Relaxed structures from a DFT study of CoH(PF3)3 adsorbed on Co/Si-terminated CoSi(100)

They can include metastable forms and reference structures, such as a clean host or a free molecule. Learned potentials proposed many of the starting structures, and made any amorphous part.

A slab (Co65F9HP3Si64), relaxed in rev-vdW-DF2 with the first 64 atoms held:
142
Lattice="12.4992 0 0 0 12.4992 0 0 0 25" pbc="T T F"
Co 0 2.219 6
Co 6.25 2.219 6
Co 3.125 5.344 6
Co 9.374 5.344 6
Co 0 8.469 6
Co 6.25 8.469 6
Co 3.125 11.594 6
Co 9.374 11.594 6
Si 0.983 0 6.055
Si 7.232 0 6.055
Si 4.107 3.125 6.055
Si 10.357 3.125 6.055
Si 0.983 6.25 6.055
Si 7.232 6.25 6.055
Si 4.107 9.374 6.055
Si 10.357 9.374 6.055
Si 4.687 0.58 6.874
Si 10.937 0.58 6.874
Co 2.468 1.562 6.929
Co 8.718 1.562 6.929
Si 1.562 3.704 6.874
Si 7.812 3.704 6.874
Co 5.593 4.687 6.929
Co 11.842 4.687 6.929
Si 4.687 6.829 6.874
Si 10.937 6.829 6.874
Co 2.468 7.812 6.929
Co 8.718 7.812 6.929
Si 1.562 9.954 6.874
Si 7.812 9.954 6.874
Co 5.593 10.937 6.929
Co 11.842 10.937 6.929
Co 4.687 2.468 8.21
Co 10.937 2.468 8.21
Co 1.562 5.593 8.21
Co 7.812 5.593 8.21
Co 4.687 8.718 8.21
Co 10.937 8.718 8.21
Co 1.562 11.842 8.21
Co 7.812 11.842 8.21
Si 0.58 1.562 8.264
Si 6.829 1.562 8.264
Si 3.704 4.687 8.264
Si 9.954 4.687 8.264
Si 0.58 7.812 8.264
Si 6.829 7.812 8.264
Si 3.704 10.937 8.264
Si 9.954 10.937 8.264
Co 5.344 0 9.139
Co 11.594 0 9.139
Si 3.125 0.983 9.084
Si 9.374 0.983 9.084
Co 2.219 3.125 9.139
Co 8.469 3.125 9.139
Si 0 4.107 9.084
Si 6.25 4.107 9.084
Co 5.344 6.25 9.139
Co 11.594 6.25 9.139
Si 3.125 7.232 9.084
Si 9.374 7.232 9.084
Co 2.219 9.374 9.139
Co 8.469 9.374 9.139
Si 0 10.357 9.084
Si 6.25 10.357 9.084
Co 0.018 2.219 10.43
Co 6.247 2.21 10.445
Co 3.14 5.335 10.429
Co 9.389 5.34 10.424
Co 0.01 8.462 10.423
Co 6.262 8.469 10.423
Co 3.145 11.606 10.422
Co 9.39 11.592 10.427
Si 0.982 0.01 10.484
Si 7.236 -0.001 10.493
Si 4.102 3.119 10.515
Si 10.361 3.12 10.489
Si 0.986 6.251 10.478
Si 7.234 6.251 10.487
Si 4.111 9.372 10.487
Si 10.357 9.374 10.491
Si 4.717 0.571 11.315
Si 10.951 0.572 11.305
Co 8.742 1.537 11.31
Si 1.577 3.698 11.324
Si 7.823 3.696 11.294
Co 5.609 4.652 11.315
Co 11.856 4.662 11.302
Si 4.697 6.822 11.296
Si 10.943 6.819 11.302
Co 2.487 7.787 11.306
Co 8.735 7.789 11.309
Si 1.567 9.931 11.294
Si 7.82 9.943 11.303
Co 5.61 10.911 11.316
Co 11.855 10.914 11.309
Co 2.474 1.573 11.358
Co 10.992 2.495 12.615
Co 1.592 5.618 12.582
Co 7.874 5.628 12.599
Co 4.738 8.73 12.61
Co 10.983 8.733 12.608
Co 1.577 11.83 12.576
Co 7.861 11.856 12.61
Co 4.738 2.469 12.708
Si 3.71 4.713 12.808
Si 9.985 4.676 12.835
Si 0.609 7.789 12.835
Si 6.863 7.795 12.847
Si 3.738 10.886 12.812
Si 9.989 10.921 12.846
Si 6.885 1.52 12.858
Si 0.612 1.559 12.874
Si 3.129 0.791 13.395
Co 8.467 3.076 13.398
Si 6.38 4.103 13.443
Co 5.334 6.202 13.4
Co 11.591 6.193 13.415
Co 2.205 9.313 13.414
Co 8.467 9.323 13.407
Co 5.348 12.429 13.438
Co 11.587 12.45 13.413
Si 9.474 0.944 13.472
Si 0.084 4.074 13.451
Si 3.219 7.199 13.471
Si 9.475 7.198 13.473
Si 0.08 10.307 13.467
Si 6.348 10.313 13.481
Co 2.248 3.133 13.601
H 4.9 2.737 14.326
Co 3.974 1.702 15.168
P 2.52 3.722 15.649
F 1.574 5.024 15.859
F 1.341 0.25 16.216
F 3.785 4.519 16.233
F 3.217 11.283 16.152
P 2.917 0.333 16.292
F 6.652 3.041 16.355
P 5.46 2.019 16.587
F 6.35 0.766 16.97
F 1.938 3.047 16.977
F 3.04 0.396 17.864
F 5.095 2.463 18.054

A slab (Co65F9HP3Si64), relaxed in rev-vdW-DF2 with the first 64 atoms held:
142
Lattice="12.4992 0 0 0 12.4992 0 0 0 25" pbc="T T F"
Co 0 2.219 6
Co 6.25 2.219 6
Co 3.125 5.344 6
Co 9.374 5.344 6
Co 0 8.469 6
Co 6.25 8.469 6
Co 3.125 11.594 6
Co 9.374 11.594 6
Si 0.983 0 6.055
Si 7.232 0 6.055
Si 4.107 3.125 6.055
Si 10.357 3.125 6.055
Si 0.983 6.25 6.055
Si 7.232 6.25 6.055
Si 4.107 9.374 6.055
Si 10.357 9.374 6.055
Si 4.687 0.58 6.874
Si 10.937 0.58 6.874
Co 2.468 1.562 6.929
Co 8.718 1.562 6.929
Si 1.562 3.704 6.874
Si 7.812 3.704 6.874
Co 5.593 4.687 6.929
Co 11.842 4.687 6.929
Si 4.687 6.829 6.874
Si 10.937 6.829 6.874
Co 2.468 7.812 6.929
Co 8.718 7.812 6.929
Si 1.562 9.954 6.874
Si 7.812 9.954 6.874
Co 5.593 10.937 6.929
Co 11.842 10.937 6.929
Co 4.687 2.468 8.21
Co 10.937 2.468 8.21
Co 1.562 5.593 8.21
Co 7.812 5.593 8.21
Co 4.687 8.718 8.21
Co 10.937 8.718 8.21
Co 1.562 11.842 8.21
Co 7.812 11.842 8.21
Si 0.58 1.562 8.264
Si 6.829 1.562 8.264
Si 3.704 4.687 8.264
Si 9.954 4.687 8.264
Si 0.58 7.812 8.264
Si 6.829 7.812 8.264
Si 3.704 10.937 8.264
Si 9.954 10.937 8.264
Co 5.344 0 9.139
Co 11.594 0 9.139
Si 3.125 0.983 9.084
Si 9.374 0.983 9.084
Co 2.219 3.125 9.139
Co 8.469 3.125 9.139
Si 0 4.107 9.084
Si 6.25 4.107 9.084
Co 5.344 6.25 9.139
Co 11.594 6.25 9.139
Si 3.125 7.232 9.084
Si 9.374 7.232 9.084
Co 2.219 9.374 9.139
Co 8.469 9.374 9.139
Si 0 10.357 9.084
Si 6.25 10.357 9.084
Co 0.008 2.217 10.434
Co 6.265 2.218 10.428
Co 3.141 5.341 10.427
Co 9.392 5.337 10.431
Co 0.012 8.478 10.428
Co 6.26 8.46 10.427
Co 3.138 11.591 10.429
Co 9.389 11.596 10.417
Si 0.987 0.002 10.492
Si 7.228 0 10.481
Si 4.112 3.123 10.491
Si 10.353 3.126 10.5
Si 7.237 6.246 10.486
Si 0.985 6.253 10.491
Si 4.107 9.372 10.494
Si 10.362 9.376 10.493
Si 4.698 0.572 11.306
Si 10.953 0.581 11.298
Co 2.493 1.538 11.31
Co 8.718 1.553 11.325
Si 1.574 3.699 11.296
Si 7.837 3.688 11.323
Co 5.614 4.657 11.309
Co 11.859 4.663 11.305
Si 4.697 6.815 11.306
Si 10.947 6.823 11.301
Co 2.484 7.787 11.313
Co 8.739 7.785 11.31
Si 1.566 9.945 11.312
Si 7.817 9.931 11.297
Co 5.607 10.912 11.312
Co 11.851 10.935 11.339
Co 4.744 2.497 12.616
Co 10.973 2.478 12.633
Co 1.612 5.617 12.607
Co 7.857 5.603 12.597
Co 4.734 8.73 12.612
Co 10.988 8.735 12.617
Co 7.836 11.832 12.584
Co 1.607 11.863 12.611
Si 0.614 1.537 12.843
Si 6.857 1.554 12.85
Si 3.732 4.674 12.843
Si 9.981 4.676 12.838
Si 6.862 7.784 12.842
Si 3.736 10.921 12.841
Si 9.984 10.888 12.816
Si 0.611 7.798 12.853
Si 9.396 0.818 13.387
Co 2.212 3.073 13.398
Si 0.091 4.064 13.441
Co 5.35 6.184 13.415
Co 11.585 6.199 13.405
Co 2.214 9.325 13.412
Co 8.458 9.311 13.414
Co 5.336 12.451 13.414
Si 3.22 0.948 13.472
Si 6.361 4.06 13.451
Si 3.225 7.191 13.472
Si 9.473 7.188 13.47
Si 0.095 10.338 13.511
Si 6.333 10.307 13.469
Co 11.584 12.462 13.462
Co 8.537 3.041 13.562
H 11.514 0.68 14.935
Co 10.247 1.723 15.209
P 8.627 3.342 15.766
F 8.604 4.944 15.86
F 0.742 2.279 16.226
F 7.134 2.96 16.209
F 9.819 11.296 16.293
F 7.797 0.047 16.372
P 9.357 0.302 16.437
P 11.712 2.63 16.457
F 11.872 4.199 16.628
F 9.11 3.292 17.328
F 9.482 0.402 18.003
F 11.678 2.262 17.987

A slab (Co65F9HP3Si64), relaxed in rev-vdW-DF2 with the first 64 atoms held:
142
Lattice="12.4992 0 0 0 12.4992 0 0 0 25" pbc="T T F"
Co 0 2.219 6
Co 6.25 2.219 6
Co 3.125 5.344 6
Co 9.374 5.344 6
Co 0 8.469 6
Co 6.25 8.469 6
Co 3.125 11.594 6
Co 9.374 11.594 6
Si 0.983 0 6.055
Si 7.232 0 6.055
Si 4.107 3.125 6.055
Si 10.357 3.125 6.055
Si 0.983 6.25 6.055
Si 7.232 6.25 6.055
Si 4.107 9.374 6.055
Si 10.357 9.374 6.055
Si 4.687 0.58 6.874
Si 10.937 0.58 6.874
Co 2.468 1.562 6.929
Co 8.718 1.562 6.929
Si 1.562 3.704 6.874
Si 7.812 3.704 6.874
Co 5.593 4.687 6.929
Co 11.842 4.687 6.929
Si 4.687 6.829 6.874
Si 10.937 6.829 6.874
Co 2.468 7.812 6.929
Co 8.718 7.812 6.929
Si 1.562 9.954 6.874
Si 7.812 9.954 6.874
Co 5.593 10.937 6.929
Co 11.842 10.937 6.929
Co 4.687 2.468 8.21
Co 10.937 2.468 8.21
Co 1.562 5.593 8.21
Co 7.812 5.593 8.21
Co 4.687 8.718 8.21
Co 10.937 8.718 8.21
Co 1.562 11.842 8.21
Co 7.812 11.842 8.21
Si 0.58 1.562 8.264
Si 6.829 1.562 8.264
Si 3.704 4.687 8.264
Si 9.954 4.687 8.264
Si 0.58 7.812 8.264
Si 6.829 7.812 8.264
Si 3.704 10.937 8.264
Si 9.954 10.937 8.264
Co 5.344 0 9.139
Co 11.594 0 9.139
Si 3.125 0.983 9.084
Si 9.374 0.983 9.084
Co 2.219 3.125 9.139
Co 8.469 3.125 9.139
Si 0 4.107 9.084
Si 6.25 4.107 9.084
Co 5.344 6.25 9.139
Co 11.594 6.25 9.139
Si 3.125 7.232 9.084
Si 9.374 7.232 9.084
Co 2.219 9.374 9.139
Co 8.469 9.374 9.139
Si 0 10.357 9.084
Si 6.25 10.357 9.084
Co 0.012 2.219 10.423
Co 6.26 2.212 10.423
Co 3.141 5.343 10.427
Co 9.395 5.356 10.422
Co 6.268 8.469 10.43
Co 12.497 8.46 10.445
Co 3.139 11.59 10.424
Co 9.39 11.585 10.429
Si 0.985 0.002 10.487
Si 7.235 0.002 10.478
Si 4.108 3.124 10.491
Si 10.36 3.122 10.487
Si 0.987 6.249 10.493
Si 7.232 6.26 10.484
Si 4.112 9.37 10.489
Si 10.351 9.368 10.515
Si 4.694 0.569 11.302
Si 10.947 0.572 11.296
Co 2.486 1.54 11.309
Co 8.737 1.538 11.306
Si 1.571 3.693 11.303
Si 7.817 3.682 11.294
Co 5.605 4.664 11.309
Co 11.86 4.662 11.316
Si 4.702 6.822 11.305
Si 10.966 6.821 11.316
Co 2.492 7.786 11.31
Si 1.574 9.946 11.294
Si 7.827 9.948 11.324
Co 5.606 10.912 11.302
Co 11.858 10.902 11.315
Co 8.724 7.823 11.358
Co 4.734 2.484 12.608
Co 10.988 2.481 12.609
Co 1.611 5.607 12.61
Co 7.827 5.58 12.576
Co 4.742 8.744 12.615
Co 1.625 11.877 12.599
Co 7.842 11.867 12.582
Co 10.987 8.719 12.707
Si 0.613 1.545 12.846
Si 6.859 1.539 12.836
Si 9.987 4.637 12.812
Si 3.739 4.671 12.846
Si 3.735 10.925 12.835
Si 9.96 10.962 12.808
Si 0.636 7.769 12.858
Si 6.862 7.808 12.875
Co 2.217 3.073 13.407
Co 8.455 3.063 13.414
Co 5.338 6.2 13.413
Co 11.599 6.18 13.438
Si 9.379 7.041 13.396
Co 2.217 9.326 13.398
Si 0.131 10.352 13.442
Co 5.341 12.442 13.415
Co 11.584 12.451 13.4
Si 3.225 0.949 13.473
Si 9.468 0.949 13.471
Si 0.098 4.063 13.481
Si 6.33 4.058 13.467
Si 3.225 7.194 13.473
Si 6.333 10.324 13.451
Co 8.498 9.382 13.601
H 11.15 8.988 14.325
Co 10.226 7.951 15.168
P 8.766 9.971 15.649
F 7.818 11.271 15.862
F 9.48 5.03 16.152
F 7.599 6.491 16.218
F 10.03 10.768 16.234
P 9.175 6.578 16.293
F 0.396 9.308 16.355
P 11.711 8.276 16.586
F 0.112 7.029 16.967
F 8.186 9.292 16.976
F 9.299 6.642 17.865
F 11.344 8.715 18.055

A slab (Co65F9HP3Si64), relaxed in rev-vdW-DF2 with the first 64 atoms held:
142
Lattice="12.4992 0 0 0 12.4992 0 0 0 25" pbc="T T F"
Co 0 2.219 6
Co 6.25 2.219 6
Co 3.125 5.344 6
Co 9.374 5.344 6
Co 0 8.469 6
Co 6.25 8.469 6
Co 3.125 11.594 6
Co 9.374 11.594 6
Si 0.983 0 6.055
Si 7.232 0 6.055
Si 4.107 3.125 6.055
Si 10.357 3.125 6.055
Si 0.983 6.25 6.055
Si 7.232 6.25 6.055
Si 4.107 9.374 6.055
Si 10.357 9.374 6.055
Si 4.687 0.58 6.874
Si 10.937 0.58 6.874
Co 2.468 1.562 6.929
Co 8.718 1.562 6.929
Si 1.562 3.704 6.874
Si 7.812 3.704 6.874
Co 5.593 4.687 6.929
Co 11.842 4.687 6.929
Si 4.687 6.829 6.874
Si 10.937 6.829 6.874
Co 2.468 7.812 6.929
Co 8.718 7.812 6.929
Si 1.562 9.954 6.874
Si 7.812 9.954 6.874
Co 5.593 10.937 6.929
Co 11.842 10.937 6.929
Co 4.687 2.468 8.21
Co 10.937 2.468 8.21
Co 1.562 5.593 8.21
Co 7.812 5.593 8.21
Co 4.687 8.718 8.21
Co 10.937 8.718 8.21
Co 1.562 11.842 8.21
Co 7.812 11.842 8.21
Si 0.58 1.562 8.264
Si 6.829 1.562 8.264
Si 3.704 4.687 8.264
Si 9.954 4.687 8.264
Si 0.58 7.812 8.264
Si 6.829 7.812 8.264
Si 3.704 10.937 8.264
Si 9.954 10.937 8.264
Co 5.344 0 9.139
Co 11.594 0 9.139
Si 3.125 0.983 9.084
Si 9.374 0.983 9.084
Co 2.219 3.125 9.139
Co 8.469 3.125 9.139
Si 0 4.107 9.084
Si 6.25 4.107 9.084
Co 5.344 6.25 9.139
Co 11.594 6.25 9.139
Si 3.125 7.232 9.084
Si 9.374 7.232 9.084
Co 2.219 9.374 9.139
Co 8.469 9.374 9.139
Si 0 10.357 9.084
Si 6.25 10.357 9.084
Co 0.018 2.219 10.43
Co 6.248 2.21 10.445
Co 3.14 5.335 10.429
Co 9.389 5.34 10.424
Co 0.01 8.462 10.423
Co 6.262 8.469 10.423
Co 3.145 11.606 10.422
Co 9.39 11.592 10.427
Si 0.982 0.01 10.484
Si 7.236 -0.001 10.494
Si 4.102 3.119 10.515
Si 10.361 3.12 10.489
Si 0.986 6.251 10.478
Si 7.234 6.251 10.487
Si 4.111 9.372 10.487
Si 10.357 9.374 10.491
Si 4.717 0.572 11.315
Si 10.951 0.572 11.305
Co 8.742 1.537 11.31
Si 1.578 3.698 11.324
Si 7.823 3.696 11.294
Co 5.609 4.652 11.315
Co 11.856 4.662 11.302
Si 4.697 6.822 11.296
Si 10.943 6.819 11.302
Co 2.487 7.787 11.306
Co 8.735 7.789 11.309
Si 1.567 9.931 11.294
Si 7.82 9.943 11.303
Co 5.61 10.912 11.316
Co 11.855 10.914 11.309
Co 2.474 1.573 11.357
Co 10.992 2.495 12.615
Co 1.592 5.618 12.582
Co 7.874 5.628 12.599
Co 4.738 8.73 12.61
Co 10.983 8.733 12.608
Co 1.577 11.83 12.576
Co 7.861 11.856 12.61
Co 4.737 2.469 12.707
Si 3.71 4.712 12.81
Si 9.985 4.676 12.835
Si 0.609 7.789 12.836
Si 6.863 7.795 12.847
Si 3.737 10.887 12.812
Si 9.989 10.921 12.846
Si 6.886 1.52 12.858
Si 0.612 1.559 12.874
Si 3.129 0.792 13.395
Co 8.467 3.076 13.398
Si 6.38 4.102 13.442
Co 5.334 6.201 13.4
Co 11.591 6.193 13.414
Co 2.206 9.313 13.414
Co 8.467 9.323 13.407
Co 5.349 12.43 13.438
Co 11.587 12.45 13.413
Si 9.474 0.945 13.473
Si 0.083 4.074 13.45
Si 3.219 7.199 13.472
Si 9.475 7.198 13.473
Si 0.081 10.307 13.467
Si 6.348 10.313 13.481
Co 2.247 3.131 13.601
H 4.9 2.735 14.326
Co 3.975 1.699 15.169
P 2.509 3.713 15.652
F 1.556 5.009 15.867
F 3.24 11.274 16.148
F 1.353 0.228 16.215
F 3.768 4.514 16.243
P 2.929 0.321 16.292
F 6.616 3.102 16.365
P 5.46 2.035 16.584
F 6.396 0.806 16.933
F 1.926 3.028 16.974
F 3.049 0.383 17.864
F 5.093 2.436 18.063
